Relaxed structures: Fm-3m CoSi2(111) on C2/c LuNbO4(110)

5 cells of CoSi2(111) on 2 of LuNbO4(110), with [1-21] along [1-10]; the film is strained by +1.6% and −3.7% in the plane and +1.2% along its normal. The learned potential PET-MAD placed the film on the substrate, for up to three pairs of terminations. DFT then relaxed up to 6 Å on each side of the interface, with the rest of the substrate held and the rest of the film rigid, and the same atoms of each slab alone.

The interface (20 Co, 16 Lu, 16 Nb, 64 O and 40 Si atoms), relaxed in r2SCAN+rVV10:
156
Lattice="-2.3364 5.9421 0 -7.7014 -5.9421 0 0 0 44.8" pbc="T T F"
O -6.179 -0.088 7.184
O -1.161 -0.088 7.184
Lu -7.576 -1.725 7.717
Lu -2.557 -1.725 7.717
O -6.718 -3.754 7.801
O -4.036 2.189 7.801
O -6.474 2.716 8.119
O -1.455 2.716 8.119
Nb -7.928 -5.079 8.449
Nb -5.246 0.863 8.449
O -8.918 -0.456 8.803
O -3.899 -0.456 8.803
O -6.52 -1.672 9.474
O -3.837 4.271 9.474
Nb -5.32 -3.134 9.606
Nb -2.637 2.808 9.606
O -6.373 0.99 10.045
O -1.354 0.99 10.045
O -6.509 -4.338 10.495
O -3.826 1.604 10.495
O -4.173 -2.398 10.873
Lu -7.922 -0.463 10.889
Lu -2.903 -0.463 10.889
O -1.491 3.544 10.873
Lu -8.068 -3.948 12.068
O -6.819 -2.035 12.084
Lu -5.386 1.994 12.068
O -4.136 3.907 12.084
O -9.453 -0.109 12.502
O -4.435 -0.109 12.502
O -6.944 0.505 12.797
O -1.925 0.505 12.797
Nb -5.581 -1.422 13.303
Nb -2.899 4.52 13.303
O -4.37 -2.797 13.605
O -1.688 3.146 13.605
O -6.966 -3.868 14.021
O -4.283 2.074 14.021
Nb -8.091 0.7 14.323
Nb -3.072 0.7 14.323
O -6.728 -1.228 14.829
O -1.71 -1.228 14.829
O -9.238 -0.614 15.124
O -4.219 -0.614 15.124
Lu -8.264 -2.716 15.538
Lu -5.581 3.226 15.538
O -6.88 1.321 15.585
O -1.861 1.321 15.585
O -7.139 -4.277 16.683
Lu -5.755 -0.239 16.73
Lu -0.736 -0.239 16.73
O -4.456 1.666 16.683
O -4.781 -2.341 17.144
O -2.098 3.601 17.144
O -7.29 -1.727 17.439
O -2.271 -1.727 17.439
Nb -5.928 -3.655 17.945
Nb -3.245 2.288 17.945
O -7.053 0.913 18.247
O -2.034 0.913 18.247
O -9.648 -0.159 18.663
O -4.629 -0.159 18.663
Nb -8.437 -1.533 18.965
Nb -3.418 -1.533 18.965
O -7.074 -3.46 19.471
O -4.392 2.482 19.471
O -4.563 -2.85 19.761
O -1.88 3.09 19.758
O -7.221 -0.908 20.216
O -2.201 -0.91 20.213
Lu -5.929 0.991 20.169
Lu -0.911 0.984 20.171
Lu -6.109 -2.483 21.348
O -4.828 -0.576 21.337
O -2.136 5.335 21.32
Lu -3.416 3.468 21.374
O -7.459 1.38 21.759
O -2.441 1.402 21.767
O -7.639 -3.972 22.072
O -4.952 1.995 22.106
Nb -8.645 0.081 22.586
Nb -3.627 0.116 22.592
O -2.472 -1.352 22.832
O -7.53 -1.417 22.851
O -5.087 -2.47 23.359
O -2.386 3.445 23.484
Nb -6.155 2.09 23.614
Nb -1.074 2.09 23.627
O -7.566 -5.695 23.978
O -4.841 0.3 24.033
O -7.298 0.774 24.264
O -2.266 0.809 24.309
Lu -6.299 -1.208 24.601
Lu -3.703 4.77 24.662
O -7.573 -3.153 25.015
O -5.334 3.076 25.098
Si -7.174 -3.512 26.678
Si -3.352 -2.507 26.796
Si -2.763 1.145 27.092
Si -2.113 4.811 27.127
Si -6.301 -0.021 27.208
Co -5.566 -2.154 27.574
Co -1.993 -0.872 27.646
Co -8.467 0.577 27.694
Co -4.862 1.521 27.84
Co -1.411 2.788 27.77
Si -7.688 -1.573 28.492
Si -4.108 -0.539 28.462
Si -0.6 0.798 28.492
Si -6.947 1.994 28.572
Si -3.515 3.152 28.553
Si -5.552 -2.012 29.958
Si -1.992 -0.819 29.981
Si -8.482 0.426 30.002
Si -1.376 2.759 30.046
Si -4.907 1.574 30.089
Co -7.646 -1.571 30.784
Co -4.118 -0.448 30.788
Co -0.566 0.768 30.808
Co -7.046 1.988 30.843
Co -3.491 3.17 30.844
Si -6.844 -3.563 31.588
Si -3.265 -2.386 31.616
Si -6.218 -0.014 31.61
Si -2.689 1.156 31.598
Si -2.048 4.751 31.611
Si -7.639 -1.603 33.11
Si -4.091 -0.415 33.11
Si -0.543 0.774 33.11
Si -7.033 1.962 33.11
Si -3.485 3.151 33.11
Co -6.809 -3.584 33.913
Co -3.261 -2.395 33.913
Co -6.203 -0.019 33.913
Co -2.655 1.17 33.913
Co -2.05 4.735 33.913
Si -5.383 -2 34.717
Si -1.835 -0.812 34.717
Si -8.325 0.377 34.717
Si -4.777 1.565 34.717
Si -1.229 2.754 34.717
Si -6.816 -3.584 36.209
Si -3.268 -2.396 36.209
Si -6.21 -0.019 36.209
Si -2.662 1.17 36.209
Si -2.057 4.735 36.209
Co -5.398 -1.997 37.021
Co -1.85 -0.809 37.021
Co -8.341 0.38 37.021
Co -4.793 1.568 37.021
Co -1.245 2.757 37.021
Si -7.522 -1.603 37.664
Si -3.974 -0.415 37.664
Si -0.426 0.774 37.664
Si -6.916 1.962 37.664
Si -3.368 3.15 37.664

The strained slab of Fm-3m CoSi2(111) alone (20 Co and 40 Si atoms), relaxed in r2SCAN+rVV10:
60
Lattice="-2.3364 5.9421 0 -7.7014 -5.9421 0 0 0 24" pbc="T T F"
Si -6.966 -3.562 6.643
Si -3.418 -2.373 6.644
Si -6.36 0.003 6.644
Si -2.813 1.192 6.644
Si -2.207 4.757 6.644
Co -5.539 -1.982 7.351
Co -1.991 -0.794 7.351
Co -8.481 0.395 7.351
Co -4.933 1.583 7.351
Co -1.385 2.771 7.351
Si -7.665 -1.589 8.149
Si -4.117 -0.401 8.149
Si -0.569 0.787 8.149
Si -7.059 1.976 8.149
Si -3.511 3.164 8.149
Si -5.548 -1.986 9.64
Si -2.001 -0.798 9.64
Si -8.491 0.39 9.64
Si -4.943 1.579 9.64
Si -1.395 2.767 9.64
Co -7.667 -1.591 10.455
Co -4.119 -0.403 10.455
Co -0.571 0.786 10.455
Co -7.061 1.974 10.455
Co -3.514 3.163 10.455
Si -6.838 -3.571 11.236
Si -3.29 -2.382 11.236
Si -6.233 -0.005 11.236
Si -2.685 1.183 11.236
Si -2.079 4.748 11.236
Si -7.651 -1.599 12.746
Si -4.103 -0.411 12.746
Si -0.555 0.777 12.746
Si -7.045 1.966 12.746
Si -3.497 3.154 12.746
Co -6.821 -3.58 13.549
Co -3.273 -2.392 13.549
Co -6.215 -0.015 13.549
Co -2.667 1.173 13.549
Co -2.062 4.739 13.549
Si -5.395 -1.997 14.352
Si -1.847 -0.808 14.352
Si -8.337 0.38 14.352
Si -4.789 1.569 14.352
Si -1.241 2.757 14.352
Si -6.828 -3.581 15.845
Si -3.28 -2.392 15.845
Si -6.222 -0.015 15.845
Si -2.674 1.173 15.845
Si -2.069 4.738 15.845
Co -5.41 -1.994 16.657
Co -1.862 -0.805 16.657
Co -8.352 0.383 16.657
Co -4.805 1.572 16.657
Co -1.257 2.76 16.657
Si -7.534 -1.6 17.3
Si -3.986 -0.411 17.3
Si -0.438 0.777 17.3
Si -6.928 1.965 17.3
Si -3.38 3.154 17.3
